Relaxed structures: SbAuF6

In SbAuF6, one F atom in 24 (site 2 of 3) was replaced by H, O or Cl. All runs used one cell of 32 atoms, in which the atoms and the lattice relaxed.

SbAuF6 (P-1), relaxed in PBEsol:
{"group": "P-1", "cell": {"a": 5.353, "b": 5.818, "c": 5.909, "alpha": 65.42, "beta": 80.59, "gamma": 64.52}, "sites": [["Au", "1a", 0, 0, 0], ["F", "2i", 0.1965, 0.6097, 0.2739], ["F", "2i", 0.2419, 0.6827, 0.6925], ["F", "2i", 0.4504, 0.1722, 0.7003], ["Sb", "1h", 0.5, 0.5, 0.5]]}

SbAuF6 (P-1), relaxed in HSE06:
{"group": "P-1", "cell": {"a": 5.562, "b": 5.965, "c": 6.211, "alpha": 103.04, "beta": 104.27, "gamma": 117.44}, "sites": [["Au", "1a", 0, 0, 0], ["F", "2i", 0.0931, 0.3324, 0.6983], ["F", "2i", 0.1612, 0.3767, 0.291], ["F", "2i", 0.3728, 0.8249, 0.6875], ["Sb", "1g", 0, 0.5, 0.5]]}

SbAuF6 (P-1), relaxed in HSE03:
{"group": "P-1", "cell": {"a": 5.575, "b": 5.961, "c": 6.208, "alpha": 102.87, "beta": 104.68, "gamma": 117.31}, "sites": [["Au", "1a", 0, 0, 0], ["F", "2i", 0.0913, 0.3303, 0.6981], ["F", "2i", 0.16, 0.376, 0.2913], ["F", "2i", 0.3735, 0.8237, 0.6896], ["Sb", "1g", 0, 0.5, 0.5]]}

H substituting for F (site 2 of 3) in SbAuF6 (P-1), 1 in 24, relaxed in PBEsol:
32
Lattice="-1.832 7.1588 4.539 0.6449 -6.7952 5.9716 6.5392 2.8018 6.04" pbc="T T T"
F 1.613 1.182 1.952
Sb 2.945 1.429 3.295
F 2.346 -0.148 4.19
F 4.408 1.573 4.51
Au -1.814 7.129 4.578
Au 1.355 2.807 4.847
Au 3.553 -2.011 5.978
F -0.179 2.404 6.338
F -0.586 5.056 6.408
F -0.317 -0.737 7.021
F 2.106 0.412 7.14
F 2.75 3.921 7.129
F 1.882 -2.343 7.188
F 5.101 5.159 7.215
F 5.011 2.431 7.44
Sb -1.342 3.629 7.389
Sb 1.148 -0.816 8.2
Sb 4.186 3.97 8.358
F 0.001 3.8 8.701
F 0.427 0.686 9.248
F 0.211 -2.039 9.3
F 3.353 5.506 9.267
F 2.626 -0.946 9.38
F 3.265 2.766 9.484
F 5.608 4.029 9.595
H 2.96 -3.155 9.943
F 6.295 -2.171 9.855
F 5.904 0.572 9.897
Au 4.395 0.569 11.329
F 3.832 6.269 12.139
F 2.901 0.52 12.745
F 2.508 3.187 12.739

H substituting for F (site 2 of 3) in SbAuF6 (P-1), 1 in 24, relaxed in HSE06:
32
Lattice="-1.9221 7.5785 4.6566 0.552 -7.0939 5.9187 6.7311 3.0521 6.0086" pbc="T T T"
F 1.685 1.379 1.969
Sb 3.034 1.59 3.274
F 2.461 0.004 4.126
F 4.467 1.737 4.491
Au -1.892 7.552 4.71
Au 1.367 2.865 4.886
Au 3.602 -2.028 5.922
F -0.259 2.784 6.368
F -0.847 5.391 6.59
F -0.424 -0.776 7.029
F 1.894 0.513 7.082
F 1.86 -2.195 7.17
F 2.883 4.122 7.216
F 5.131 5.502 7.246
F 5.222 2.829 7.55
Sb -1.476 3.863 7.464
Sb 1.051 -0.749 8.176
Sb 4.307 4.299 8.421
F -0.141 4.044 8.759
F 0.259 0.682 9.21
F 0.214 -1.999 9.293
F 2.54 -0.759 9.318
F 3.38 5.763 9.284
F 3.481 3.085 9.582
F 5.724 4.484 9.63
F 6.558 -2.2 9.677
F 5.983 0.437 9.894
H 2.951 -3.455 9.967
Au 4.393 0.71 11.335
F 3.921 6.729 12.178
F 2.803 0.911 12.755
F 2.362 3.516 12.843

H substituting for F (site 2 of 3) in SbAuF6 (P-1), 1 in 24, relaxed in HSE03:
32
Lattice="-1.9258 7.5856 4.6579 0.5475 -7.0974 5.913 6.724 3.0555 6.0011" pbc="T T T"
F 1.681 1.375 1.967
Sb 3.031 1.592 3.27
F 2.465 0.004 4.125
F 4.467 1.744 4.485
Au -1.895 7.559 4.712
Au 1.364 2.868 4.882
Au 3.596 -2.029 5.916
F -0.267 2.789 6.364
F -0.858 5.397 6.588
F -0.434 -0.774 7.023
F 1.884 0.517 7.075
F 1.853 -2.194 7.16
F 2.874 4.124 7.213
F 5.12 5.509 7.239
F 5.217 2.834 7.543
Sb -1.483 3.868 7.462
Sb 1.043 -0.747 8.169
Sb 4.301 4.303 8.416
F -0.147 4.051 8.756
F 0.25 0.683 9.205
F 0.208 -2 9.286
F 2.533 -0.758 9.31
F 3.371 5.766 9.28
F 3.478 3.087 9.579
F 5.719 4.492 9.624
F 6.549 -2.2 9.668
F 5.972 0.438 9.886
H 2.943 -3.447 9.965
Au 4.383 0.713 11.325
F 3.904 6.735 12.17
F 2.795 0.919 12.744
F 2.344 3.525 12.834

O substituting for F (site 2 of 3) in SbAuF6 (P-1), 1 in 24, spin-polarized, relaxed in PBEsol:
32
Lattice="-1.9193 7.2717 4.7324 0.4035 -6.7745 5.8917 6.3216 2.9554 5.8962" pbc="T T T"
Sb 3.063 1.515 3.003
O 2.079 2.986 3.819
F 2.477 0.102 4.149
Au 0.812 2.709 5.218
Au 3.374 -1.912 5.923
F -0.968 5.23 6.549
F -0.605 2.513 6.713
F -0.475 -0.658 6.953
F 2.471 4.2 7.065
F 1.861 0.59 7.21
F 4.746 2.677 7.237
F 1.778 -2.146 7.252
F 4.845 5.397 7.263
F 5.147 -0.69 7.615
F 2.061 -5.679 7.653
Sb -1.678 3.893 7.674
Sb 0.905 -0.67 8.242
Sb 3.898 4.128 8.292
F -0.258 4.136 8.895
F 2.68 9.04 8.853
F 0.017 0.81 9.223
F -0.079 -1.897 9.282
F 2.96 2.837 9.3
F 3.073 5.584 9.349
F 2.292 -0.661 9.52
F 5.311 4.056 9.536
F 5.501 0.953 9.791
F 5.847 -1.768 9.953
Au 4.034 0.775 11.257
Au 6.717 -3.803 11.772
F 2.321 3.169 12.317
F 2.608 0.55 12.713

Cl substituting for F (site 2 of 3) in SbAuF6 (P-1), 1 in 24, relaxed in PBEsol (doubtful):
32
Lattice="-1.9676 7.1811 4.5877 0.5564 -6.9719 6.2291 6.7506 2.7691 6.0584" pbc="T T T"
F 2.711 0.047 4.209
Cl 2.614 3.258 4.176
Au 0.87 2.65 5.413
Au 3.625 -2.07 6.158
F -0.779 2.242 6.649
F -1.012 4.967 6.567
F -0.441 -0.971 7.134
F 1.942 -2.272 7.349
F 1.781 0.479 7.279
F 2.797 3.778 7.413
F 5.013 5.245 7.392
F 5.243 2.523 7.475
F 5.497 -0.944 8.013
F 2.504 -5.804 8.132
Sb 0.986 -0.848 8.357
Sb 4.304 3.921 8.533
F 3.072 8.531 8.669
F -0.257 3.796 8.849
F 0.192 -2.161 9.449
F 0.03 0.564 9.375
F 2.435 -0.728 9.56
F 3.603 2.569 9.643
F 3.366 5.316 9.589
F 5.798 4.085 9.669
F 6.031 0.62 10.193
F 6.252 -2.112 10.279
Au 4.453 0.31 11.502
Au 7.28 -4.153 12.284
F 2.868 2.702 12.593
F 2.875 0 12.812
Sb 5.018 6.402 13.747
Sb 2.066 1.506 13.828
